Relaxed structures from a DFT study of a C vacancy near the interface of SiO2 on the polar faces of 4H-SiC

They can include metastable forms and reference structures, such as a clean host or a free molecule. Learned potentials proposed many of the starting structures, and made any amorphous part.

A periodic cell (C90H8O63Si120), relaxed in r2SCAN:
281
Lattice="11.0972 0 0 -0.4268 11.089 0 -0.8096 0.6209 25.9901" pbc="T T T"
C 4.008 4.69 0.541
C 3.149 7.701 0.541
C 0.912 5.322 0.594
C 7.946 1.055 0.746
C 4.916 1.659 0.652
C 6.126 6.884 0.693
C 8.258 9.045 0.695
C 2.304 10.597 0.724
C 10.838 0.136 0.753
C 1.878 2.414 0.758
C 10.003 3.076 0.782
C 7.003 3.91 0.784
C 9.148 6.086 0.788
C 0.164 8.315 0.775
C 5.283 9.82 0.8
Si 2.605 5.976 1.066
Si 3.609 2.938 1.244
Si 5.701 5.155 1.3
Si 7.827 7.336 1.337
Si 4.833 8.079 1.33
Si 1.88 8.856 1.293
Si 7.015 10.329 1.275
Si 1.45 0.69 1.363
Si 6.582 2.189 1.351
Si 0.614 3.629 1.362
Si 8.719 4.336 1.382
Si -0.246 6.597 1.378
Si 9.968 9.519 1.359
Si 4.017 11.06 1.354
Si 9.627 1.388 1.489
C 1.475 0.679 3.248
C 6.607 2.138 3.239
C 3.644 2.907 3.171
C 5.726 5.092 3.204
C -0.25 6.57 3.242
C 7.861 7.314 3.225
C 4.8 7.984 3.225
C 1.905 8.819 3.187
C 9.995 9.527 3.243
C 7.019 10.292 3.194
C 4.033 11.029 3.237
C 9.623 1.405 3.326
C 0.702 3.692 3.258
C 8.742 4.356 3.258
Si 1.512 7.044 3.668
Si 6.558 8.534 3.836
Si 6.17 0.418 3.86
Si 3.188 1.177 3.858
Si 0.246 1.931 3.911
Si 8.309 2.632 3.888
Si 5.334 3.367 3.852
Si 2.473 4.178 3.938
Si 10.459 4.854 3.879
Si 7.441 5.591 3.857
Si 4.403 6.206 3.946
Si 9.574 7.81 3.873
Si 3.596 9.289 3.856
Si 0.613 10.028 3.864
Si 8.727 10.754 3.891
C 7.455 5.584 5.75
C 1.529 7.036 5.661
C 6.594 8.552 5.735
C 6.177 0.407 5.754
C 3.196 1.161 5.762
C 0.214 1.893 5.788
C 8.307 2.624 5.77
C 5.326 3.369 5.756
C 2.359 4.092 5.81
C 10.456 4.837 5.76
C 4.488 6.328 5.809
C 9.596 7.799 5.756
C 3.619 9.29 5.753
C 0.632 10.017 5.759
C 8.733 10.748 5.773
Si -0.192 6.565 6.337
Si 1.492 0.658 6.399
Si 9.59 1.388 6.383
Si 6.599 2.125 6.385
Si 3.634 2.868 6.419
Si 0.645 3.615 6.399
Si 8.742 4.351 6.373
Si 5.756 5.091 6.395
Si 2.776 5.83 6.406
Si 7.876 7.317 6.362
Si 4.898 8.061 6.392
Si 1.921 8.771 6.355
Si 10.021 9.522 6.391
Si 7.024 10.268 6.392
Si 4.046 11.012 6.391
C -0.194 6.574 8.228
C 7.874 7.324 8.239
C 1.489 0.66 8.29
C 9.589 1.383 8.258
C 6.595 2.116 8.269
C 3.631 2.871 8.309
C 0.65 3.619 8.274
C 8.744 4.348 8.253
C 5.744 5.096 8.27
C 2.766 5.836 8.299
C 4.898 8.06 8.283
C 1.917 8.78 8.261
C 10.022 9.527 8.278
C 7.025 10.27 8.287
C 4.046 11.01 8.29
Si 9.178 6.106 8.824
Si 7.887 0.907 8.921
Si 1.92 2.391 8.934
Si 10.048 3.097 8.862
Si 7.008 3.845 8.855
Si 4.045 4.599 8.934
Si 1.06 5.339 8.92
Si 6.177 6.823 8.901
Si 3.198 7.56 8.926
Si 0.21 8.291 8.896
Si 8.308 9.038 8.906
Si 5.321 9.777 8.932
Si 2.341 10.509 8.911
Si -0.653 11.257 8.91
Si 4.898 1.638 8.955
C 10.058 3.086 10.723
C 6.997 3.838 10.705
C 9.174 6.112 10.678
C 7.889 0.913 10.834
C 1.917 2.401 10.84
C 4.047 4.602 10.84
C 1.059 5.336 10.83
C 6.177 6.823 10.798
C 3.201 7.562 10.832
C 0.203 8.287 10.791
C 8.306 9.038 10.803
C 5.32 9.777 10.836
C 2.336 10.514 10.804
C -0.658 11.266 10.803
C 4.892 1.641 10.882
Si 8.743 4.348 11.117
Si 1.481 0.666 11.418
Si 5.782 5.085 11.406
Si -0.248 6.555 11.408
Si 7.893 7.292 11.399
Si 1.904 8.792 11.429
Si 10.024 9.535 11.404
Si 9.596 1.417 11.463
Si 6.617 2.154 11.467
Si 3.61 2.893 11.513
Si 0.612 3.614 11.468
Si 2.772 5.837 11.469
Si 4.911 8.054 11.476
Si 7.03 10.272 11.452
Si 4.03 10.988 11.489
C 8.748 4.335 12.842
C 1.484 0.67 13.276
C 5.823 5.074 13.288
C -0.278 6.529 13.312
C 7.909 7.265 13.298
C 1.884 8.79 13.305
C 10.024 9.552 13.276
C 7.028 10.273 13.341
C 9.592 1.446 13.442
C 6.628 2.169 13.401
C 0.573 3.62 13.422
C 2.789 5.853 13.375
C 4.925 8.048 13.42
C 4.025 10.972 13.411
C 3.59 2.914 13.476
Si 7.645 5.433 13.817
Si 8.364 2.874 13.899
Si 10.204 4.788 13.87
Si 4.56 6.292 13.94
Si 1.427 7.068 13.912
Si 9.604 7.811 13.865
Si 0.624 10.039 13.9
Si 8.737 10.772 13.943
Si 6.174 0.419 13.979
Si 3.17 1.14 13.975
Si 0.233 1.868 14.005
Si 5.355 3.406 13.98
Si 6.669 8.521 13.978
Si 3.561 9.209 14.047
Si 2.253 4.189 14.059
C 8.729 4.402 15.167
H 1.265 7.144 15.358
O 9.544 7.946 15.497
O 0.675 10.209 15.547
O 6.048 0.419 15.595
O 2.964 1.022 15.607
O 5.513 3.618 15.614
O 4.792 6.158 15.571
O 6.992 8.561 15.612
O 8.74 10.519 15.576
O 0.434 1.657 15.667
O 1.994 4.475 15.676
O 3.326 8.937 15.665
Si 8.49 9.009 16.146
Si 1.536 0.543 16.234
H 8.708 4.442 16.253
Si 5.184 4.908 16.539
H 10.394 1.747 17.112
Si 2.396 5.127 17.115
O 2.44 6.744 17.111
Si 3.071 8.242 17.126
Si 6.209 0.748 17.154
O 7.439 1.783 17.307
O 3.877 4.561 17.426
O 6.271 5.28 17.67
O 8.751 8.965 17.714
O 4.875 1.465 17.75
O 4.531 8.18 17.804
O 1.228 11.51 17.835
O 6.064 10.411 17.886
O 10.001 1.525 17.968
O 2.077 9.103 18.074
O 1.496 4.579 18.343
Si 8.588 2.155 18.383
O 8.71 3.777 18.511
O 8.941 6.482 18.693
Si 5.568 9.067 18.653
Si 8.382 7.987 18.943
Si 1.469 10.327 18.947
O 6.771 8.065 19.052
Si 4.55 2.217 19.155
O 2.989 2.606 19.302
Si 5.878 5.04 19.266
O 5.485 3.484 19.429
Si 8.695 5.078 19.479
O 0.046 10.033 19.643
Si 1.874 3.704 19.672
H 4.826 5.934 19.738
O 8.124 1.462 19.773
O 4.845 9.546 20.004
O 7.226 5.234 20.144
O 0.52 2.989 20.205
O 2.495 10.664 20.177
O 4.964 1.156 20.292
O 9.042 8.583 20.278
O 9.798 4.868 20.633
Si 4.047 10.763 20.683
Si 10.071 9.706 20.808
O 2.411 4.658 20.899
Si 8.637 1.174 21.273
Si -0.532 3.599 21.292
O 9.217 10.991 21.296
O 9.499 2.478 21.72
O 1.007 6.699 21.754
O -0.244 9.053 22.067
O 7.325 0.947 22.213
Si 1.615 5.256 22.189
O 4.5 10.682 22.237
O 0.379 4.218 22.502
Si 0.15 7.653 22.745
Si 5.596 11.551 23.075
O 9.892 6.837 23.163
O 2.486 5.529 23.528
O 5.193 1.611 23.822
O 1.111 7.943 24.025
O 8.721 4.471 24.069
O 3.922 8.239 24.223
O 9.738 2.07 24.312
O 4.096 3.747 24.257
O 5.034 6.031 24.314
O 6.647 8.286 24.271
O 2.351 10.174 24.252
O 8.682 10.412 24.327
O 6.133 10.695 24.325
O -0.026 11.287 24.311
O 2.599 1.641 24.357
Si 9.495 5.888 24.409
Si 3.637 5.218 24.628
Si 2.421 8.624 24.699
Si 4.057 2.243 24.756
Si 5.287 7.555 24.809
Si 7.291 9.704 24.834
Si 1.478 11.367 24.87
Si 9.609 11.664 24.877
Si 8.763 3.151 25.042
O -0.192 5.599 25.185
O 7.425 2.154 25.336
O 8.491 6.782 25.325
H 1.002 3.047 25.651
H 6.223 4.516 25.679
H -0.671 8.897 25.669
H 4.441 10.429 25.696

A periodic cell (C90H8O63Si120, charge +1, net moment 1 μB), relaxed in r2SCAN:
281
Lattice="11.0972 0 0 -0.4268 11.089 0 -0.8096 0.6209 25.9901" pbc="T T T"
C 4.091 4.612 0.411
C 4.938 1.642 0.634
C 0.962 5.285 0.606
C 3.182 7.636 0.568
C 7.962 1.042 0.734
C 1.894 2.38 0.743
C 6.163 6.864 0.676
C 8.286 9.027 0.693
C 2.328 10.554 0.741
C 10.858 0.115 0.752
C 10.013 3.055 0.772
C 7.032 3.898 0.779
C 9.196 6.068 0.803
C 0.195 8.291 0.786
C 5.307 9.813 0.78
Si 2.745 5.828 0.902
Si 3.631 2.91 1.195
Si 6.599 2.18 1.342
Si 0.617 3.587 1.339
Si 5.726 5.139 1.264
Si 7.863 7.321 1.334
Si 4.877 8.075 1.306
Si 1.909 8.806 1.313
Si 7.04 10.32 1.258
Si 4.04 11.048 1.345
Si 1.468 0.657 1.36
Si 8.742 4.322 1.377
Si -0.192 6.578 1.389
Si 9.993 9.501 1.361
Si 9.64 1.368 1.48
C 3.624 2.952 3.143
C 1.483 0.667 3.247
C 6.598 2.162 3.232
C 0.642 3.644 3.236
C 5.678 5.127 3.182
C 7.891 7.317 3.223
C 4.859 8.061 3.205
C 1.939 8.774 3.217
C 10.016 9.52 3.247
C 7.038 10.312 3.184
C 4.041 11.055 3.231
C 9.615 1.398 3.32
C 8.732 4.366 3.254
C -0.155 6.551 3.262
Si 5.317 3.396 3.846
Si 6.604 8.57 3.835
Si 6.18 0.438 3.859
Si 3.186 1.192 3.856
Si 0.225 1.898 3.913
Si 8.305 2.638 3.887
Si 2.339 4.113 3.877
Si 10.447 4.85 3.889
Si 7.433 5.607 3.854
Si 4.458 6.366 3.908
Si 1.518 7.085 3.931
Si 9.609 7.805 3.879
Si 3.618 9.324 3.867
Si 0.629 10.02 3.878
Si 8.737 10.754 3.893
C 5.321 3.39 5.745
C 7.444 5.601 5.742
C 6.597 8.571 5.732
C 6.18 0.424 5.751
C 3.193 1.186 5.755
C 0.212 1.908 5.785
C 8.306 2.637 5.766
C 2.35 4.136 5.755
C 10.45 4.857 5.766
C 4.467 6.355 5.772
C 1.497 7.087 5.79
C 9.597 7.808 5.761
C 3.617 9.314 5.761
C 0.634 10.036 5.77
C 8.736 10.759 5.773
Si 1.491 0.679 6.408
Si 9.587 1.401 6.389
Si 6.597 2.143 6.385
Si 3.631 2.896 6.405
Si 0.635 3.635 6.397
Si 8.732 4.365 6.379
Si 5.746 5.109 6.386
Si 2.77 5.855 6.427
Si -0.22 6.581 6.394
Si 7.872 7.333 6.368
Si 4.897 8.09 6.396
Si 1.92 8.82 6.414
Si 10.021 9.537 6.403
Si 7.026 10.286 6.4
Si 4.049 11.039 6.398
C 7.871 7.34 8.24
C 1.488 0.68 8.293
C 9.587 1.399 8.259
C 6.591 2.135 8.264
C 3.623 2.895 8.295
C 0.651 3.638 8.267
C 8.738 4.366 8.252
C 5.736 5.118 8.259
C 2.767 5.85 8.303
C -0.207 6.588 8.26
C 4.896 8.076 8.28
C 1.917 8.809 8.293
C 10.021 9.542 8.283
C 7.024 10.288 8.288
C 4.044 11.032 8.291
Si 9.167 6.121 8.844
Si 7.884 0.926 8.927
Si 1.917 2.409 8.939
Si 10.045 3.114 8.865
Si 7.003 3.864 8.855
Si 4.044 4.615 8.942
Si 1.057 5.354 8.934
Si 6.175 6.841 8.906
Si 3.198 7.579 8.94
Si 0.205 8.31 8.918
Si 8.306 9.054 8.915
Si 5.319 9.797 8.938
Si 2.341 10.536 8.932
Si -0.656 11.274 8.919
Si 4.894 1.66 8.955
C 10.058 3.103 10.722
C 6.993 3.856 10.702
C 9.168 6.127 10.689
C 7.887 0.93 10.835
C 1.915 2.418 10.84
C 4.046 4.617 10.84
C 1.058 5.351 10.836
C 6.174 6.838 10.798
C 3.201 7.577 10.837
C 0.201 8.304 10.803
C 8.304 9.053 10.807
C 5.318 9.793 10.837
C 2.335 10.534 10.814
C -0.66 11.282 10.807
C 4.889 1.659 10.878
Si 8.74 4.362 11.125
Si 1.479 0.684 11.428
Si 5.781 5.101 11.412
Si -0.251 6.57 11.42
Si 7.89 7.308 11.41
Si 1.903 8.809 11.439
Si 10.021 9.552 11.415
Si 9.595 1.433 11.471
Si 6.615 2.171 11.471
Si 3.609 2.908 11.519
Si 0.61 3.629 11.476
Si 2.772 5.853 11.477
Si 4.91 8.069 11.485
Si 7.029 10.287 11.459
Si 4.029 11.007 11.497
C 8.746 4.346 12.847
C 1.484 0.685 13.281
C 5.823 5.087 13.289
C -0.278 6.542 13.318
C 7.908 7.279 13.304
C 1.884 8.804 13.31
C 10.023 9.567 13.282
C 7.029 10.287 13.344
C 9.592 1.46 13.447
C 6.627 2.183 13.4
C 0.572 3.632 13.424
C 2.79 5.867 13.378
C 4.927 8.062 13.423
C 4.026 10.987 13.413
C 3.59 2.927 13.476
Si 7.644 5.445 13.823
Si 8.363 2.886 13.906
Si 10.203 4.8 13.876
Si 4.562 6.305 13.947
Si 1.427 7.081 13.919
Si 9.603 7.824 13.872
Si 0.625 10.053 13.907
Si 6.175 0.433 13.982
Si 3.171 1.153 13.981
Si 0.233 1.881 14.013
Si 5.355 3.418 13.984
Si 6.67 8.534 13.986
Si 8.736 10.785 13.952
Si 2.254 4.201 14.06
Si 3.563 9.223 14.052
C 8.727 4.414 15.172
H 1.264 7.156 15.365
O 9.546 7.958 15.501
O 6.053 0.431 15.595
O 2.967 1.034 15.611
O 5.514 3.627 15.615
O 4.797 6.166 15.575
O 6.996 8.573 15.618
O 0.678 10.221 15.551
O 8.741 10.53 15.584
O 0.439 1.669 15.672
O 1.998 4.483 15.673
O 3.33 8.944 15.665
Si 1.541 0.553 16.243
Si 8.494 9.019 16.156
H 8.707 4.455 16.258
Si 5.188 4.915 16.545
H 10.408 1.751 17.114
Si 2.398 5.131 17.113
O 2.44 6.748 17.111
Si 3.085 8.242 17.126
Si 6.227 0.741 17.158
O 7.451 1.782 17.311
O 3.879 4.569 17.428
O 6.278 5.279 17.674
O 8.762 8.966 17.723
O 4.892 1.442 17.767
O 4.553 8.167 17.786
O 1.234 11.51 17.842
O 6.095 10.397 17.87
O 10.014 1.517 17.966
O 2.102 9.108 18.077
O 1.49 4.566 18.327
Si 8.604 2.149 18.384
O 8.726 3.771 18.515
Si 5.586 9.057 18.637
O 8.955 6.478 18.698
Si 8.396 7.982 18.949
Si 1.482 10.325 18.949
O 6.785 8.059 19.057
Si 4.561 2.207 19.162
O 2.995 2.589 19.281
Si 5.888 5.034 19.271
O 5.491 3.478 19.429
Si 8.708 5.072 19.482
Si 1.879 3.685 19.645
O 0.061 10.015 19.642
H 4.839 5.929 19.749
O 8.145 1.451 19.774
O 4.847 9.547 19.973
O 7.238 5.224 20.147
O 0.528 2.975 20.195
O 2.5 10.662 20.186
O 4.965 1.158 20.318
O 9.055 8.574 20.289
O 9.811 4.862 20.639
Si 4.057 10.753 20.673
Si 10.092 9.694 20.81
O 2.428 4.645 20.864
Si 8.664 1.162 21.269
Si -0.516 3.589 21.284
O 9.249 10.983 21.306
O 9.517 2.469 21.728
O 1.04 6.692 21.747
O -0.219 9.041 22.073
O 7.353 0.919 22.214
Si 1.644 5.239 22.154
O 4.529 10.632 22.224
O 0.407 4.211 22.491
Si 0.18 7.638 22.736
Si 5.628 11.495 23.056
O 9.928 6.819 23.167
O 2.554 5.498 23.475
O 5.217 1.522 23.84
O 1.14 7.908 24.033
O 8.746 4.466 24.077
O 4.18 3.684 24.162
O 3.949 8.189 24.234
O 9.754 2.048 24.315
O 5.117 6 24.263
O 6.701 8.244 24.265
O 2.386 10.137 24.282
O 8.724 10.38 24.329
O 6.17 10.643 24.31
O 0.003 11.263 24.321
O 2.62 1.611 24.37
Si 9.535 5.875 24.41
Si 3.732 5.157 24.527
Si 4.091 2.204 24.73
Si 2.45 8.581 24.703
Si 5.335 7.521 24.785
Si 7.333 9.669 24.824
Si 1.504 11.333 24.88
Si 9.634 11.641 24.872
Si 8.773 3.132 25.029
O -0.154 5.574 25.194
O 7.429 2.147 25.326
O 8.561 6.786 25.346
H 1.001 3.006 25.637
H 6.251 4.508 25.673
H -0.633 8.876 25.679
H 4.468 10.445 25.676

A periodic cell (C90H8O63Si120, charge +2), relaxed in r2SCAN:
281
Lattice="11.0972 0 0 -0.4268 11.089 0 -0.8096 0.6209 25.9901" pbc="T T T"
C 4.072 4.614 0.426
C 4.93 1.631 0.627
C 3.176 7.62 0.57
C 10.851 0.105 0.739
C 7.957 1.036 0.716
C 1.882 2.369 0.731
C 0.951 5.282 0.652
Si 2.751 5.845 0.706
C 6.163 6.856 0.662
C 8.279 9.02 0.678
C 2.321 10.546 0.73
C 10.008 3.047 0.762
C 7.024 3.886 0.759
C 9.188 6.056 0.789
C 0.182 8.282 0.771
C 5.3 9.805 0.762
Si 3.617 2.88 1.193
Si 7.036 10.313 1.246
Si 6.594 2.168 1.332
Si 0.603 3.56 1.348
Si 5.742 5.136 1.256
Si 7.862 7.317 1.323
Si 4.894 8.072 1.297
Si 1.885 8.81 1.303
Si 4.033 11.036 1.339
Si 1.455 0.644 1.353
Si 8.735 4.31 1.366
Si -0.222 6.582 1.393
Si 9.981 9.496 1.351
Si 9.632 1.357 1.471
C 3.619 2.926 3.13
C 1.474 0.656 3.236
C 6.592 2.148 3.217
C 0.628 3.62 3.232
C 8.729 4.352 3.24
C 5.691 5.109 3.163
C 7.882 7.307 3.208
C 4.86 8.055 3.187
C 1.927 8.773 3.199
C 10.006 9.51 3.235
C 7.032 10.303 3.169
C 4.035 11.038 3.219
C 9.605 1.384 3.307
C -0.184 6.545 3.253
Si 5.315 3.377 3.838
Si 7.441 5.594 3.847
Si 6.605 8.567 3.828
Si 6.175 0.424 3.852
Si 3.18 1.167 3.852
Si 0.209 1.877 3.911
Si 8.298 2.624 3.88
Si 2.321 4.042 3.882
Si 10.437 4.835 3.885
Si 4.515 6.362 3.885
Si 1.46 7.112 3.911
Si 9.588 7.802 3.876
Si 3.612 9.312 3.86
Si 0.614 10.017 3.872
Si 8.728 10.744 3.886
C 6.174 0.411 5.738
C 3.187 1.171 5.744
C 5.315 3.375 5.73
C 2.345 4.12 5.74
C 7.439 5.588 5.729
C 4.455 6.339 5.738
C 6.591 8.558 5.718
C 3.611 9.3 5.745
C 0.204 1.893 5.777
C 8.3 2.624 5.754
C 10.443 4.843 5.754
C 1.496 7.069 5.759
C 9.59 7.796 5.75
C 0.628 10.022 5.757
C 8.729 10.746 5.761
Si 1.484 0.664 6.404
Si 9.579 1.387 6.385
Si 6.593 2.128 6.379
Si 3.629 2.878 6.4
Si 0.624 3.619 6.393
Si 8.725 4.35 6.373
Si 5.741 5.092 6.374
Si 2.764 5.839 6.41
Si -0.229 6.565 6.384
Si 7.866 7.32 6.362
Si 4.891 8.079 6.384
Si 1.917 8.809 6.404
Si 10.013 9.525 6.398
Si 7.02 10.274 6.394
Si 4.045 11.025 6.392
C 9.581 1.386 8.249
C 8.733 4.353 8.239
C 5.729 5.107 8.241
C -0.21 6.576 8.244
C 7.865 7.327 8.228
C 1.482 0.666 8.282
C 6.585 2.122 8.252
C 3.617 2.882 8.281
C 0.647 3.624 8.255
C 2.762 5.837 8.281
C 4.89 8.06 8.262
C 1.911 8.793 8.276
C 10.015 9.529 8.272
C 7.018 10.274 8.277
C 4.038 11.017 8.278
Si 6.997 3.851 8.846
Si 9.162 6.108 8.835
Si 7.878 0.912 8.921
Si 4.889 1.646 8.948
Si 1.912 2.395 8.932
Si 10.039 3.1 8.858
Si 4.039 4.602 8.931
Si 1.053 5.341 8.924
Si 6.17 6.828 8.897
Si 3.193 7.565 8.929
Si 0.199 8.298 8.91
Si 8.3 9.042 8.908
Si 5.314 9.783 8.929
Si 2.336 10.522 8.923
Si -0.662 11.261 8.913
C 10.054 3.09 10.711
C 6.988 3.844 10.689
C 9.165 6.114 10.676
C 7.882 0.918 10.823
C 1.911 2.405 10.828
C 4.042 4.605 10.825
C 1.054 5.338 10.822
C 6.17 6.825 10.785
C 3.197 7.563 10.823
C 0.197 8.29 10.79
C 8.299 9.04 10.795
C 5.313 9.779 10.824
C 2.33 10.52 10.802
C -0.665 11.269 10.797
C 4.884 1.646 10.866
Si 8.735 4.35 11.115
Si 1.475 0.67 11.419
Si 5.776 5.088 11.403
Si -0.255 6.557 11.411
Si 7.885 7.295 11.402
Si 1.899 8.795 11.43
Si 10.017 9.539 11.408
Si 9.59 1.421 11.464
Si 6.61 2.158 11.462
Si 3.604 2.895 11.511
Si 0.606 3.616 11.468
Si 2.768 5.839 11.468
Si 4.906 8.056 11.476
Si 7.025 10.274 11.45
Si 4.025 10.993 11.488
C 8.742 4.333 12.836
C 1.48 0.672 13.27
C 5.819 5.074 13.277
C -0.282 6.529 13.306
C 7.904 7.266 13.292
C 1.881 8.791 13.298
C 10.02 9.554 13.271
C 7.024 10.274 13.333
C 9.588 1.447 13.435
C 6.623 2.17 13.388
C 0.568 3.62 13.413
C 2.786 5.854 13.366
C 4.923 8.049 13.411
C 4.022 10.974 13.402
C 3.586 2.915 13.463
Si 7.64 5.433 13.813
Si 8.359 2.873 13.896
Si 10.198 4.788 13.866
Si 4.558 6.292 13.937
Si 1.424 7.068 13.909
Si 9.599 7.811 13.863
Si 0.621 10.04 13.897
Si 8.732 10.773 13.942
Si 6.171 0.42 13.973
Si 3.167 1.141 13.97
Si 0.23 1.868 14.003
Si 5.351 3.406 13.974
Si 6.666 8.522 13.978
Si 3.559 9.209 14.043
Si 2.25 4.189 14.051
C 8.722 4.402 15.161
H 1.261 7.142 15.355
O 9.542 7.946 15.491
O 0.677 10.209 15.54
O 6.051 0.421 15.585
O 2.965 1.024 15.599
O 5.512 3.615 15.603
O 4.794 6.154 15.563
O 6.994 8.561 15.607
O 8.738 10.519 15.572
O 0.436 1.656 15.661
O 1.996 4.471 15.663
O 3.329 8.929 15.655
Si 8.492 9.008 16.147
Si 1.539 0.542 16.231
H 8.703 4.442 16.247
Si 5.186 4.903 16.535
Si 6.228 0.729 17.148
H 10.41 1.738 17.109
Si 2.398 5.12 17.103
O 2.44 6.736 17.101
Si 3.084 8.229 17.117
O 7.451 1.773 17.301
O 3.878 4.555 17.419
O 6.278 5.268 17.662
O 8.763 8.959 17.714
O 4.893 1.428 17.761
O 4.55 8.158 17.781
O 1.233 11.502 17.831
O 6.097 10.386 17.86
O 10.016 1.509 17.962
O 2.098 9.096 18.066
O 1.492 4.555 18.321
Si 8.604 2.142 18.372
O 8.73 3.763 18.506
Si 5.589 9.047 18.627
O 8.96 6.472 18.691
Si 8.398 7.974 18.939
Si 1.484 10.316 18.934
O 6.787 8.048 19.049
Si 4.565 2.198 19.153
O 2.998 2.575 19.279
Si 5.889 5.026 19.259
O 5.493 3.469 19.422
Si 8.707 5.066 19.469
Si 1.882 3.671 19.634
O 0.065 10.01 19.637
H 4.839 5.92 19.738
O 8.145 1.447 19.767
O 4.857 9.539 19.969
O 7.239 5.217 20.137
O 0.532 2.968 20.197
O 2.503 10.652 20.173
O 4.97 1.151 20.314
O 9.057 8.568 20.282
O 9.809 4.858 20.632
Si 4.059 10.744 20.657
Si 10.091 9.692 20.796
O 2.434 4.631 20.859
Si 8.665 1.157 21.258
Si -0.521 3.584 21.274
O 9.251 10.979 21.305
O 9.516 2.465 21.727
O 1.062 6.696 21.738
Si 1.641 5.23 22.133
O -0.218 9.041 22.069
O 7.356 0.913 22.211
O 4.52 10.625 22.216
O 0.401 4.216 22.486
Si 0.192 7.64 22.714
Si 5.624 11.488 23.037
O 9.962 6.804 23.174
O 2.544 5.491 23.474
O 5.215 1.515 23.833
O 1.15 7.901 24.03
O 8.782 4.462 24.077
O 4.182 3.679 24.185
O 3.955 8.185 24.232
O 9.767 2.041 24.308
O 5.117 5.995 24.259
O 6.71 8.232 24.254
O 2.398 10.143 24.288
O 8.72 10.372 24.316
O 6.159 10.631 24.298
O 0 11.242 24.31
O 2.61 1.612 24.363
Si 9.561 5.868 24.412
Si 3.736 5.155 24.498
Si 4.088 2.187 24.723
Si 2.459 8.589 24.673
Si 5.347 7.517 24.773
Si 7.329 9.667 24.807
Si 1.496 11.335 24.87
Si 9.632 11.63 24.856
Si 8.781 3.12 25.016
O -0.121 5.586 25.228
O 7.433 2.14 25.311
O 8.578 6.777 25.338
H 0.986 2.995 25.625
H 6.249 4.49 25.654
H -0.654 8.865 25.665
H 4.468 10.441 25.658
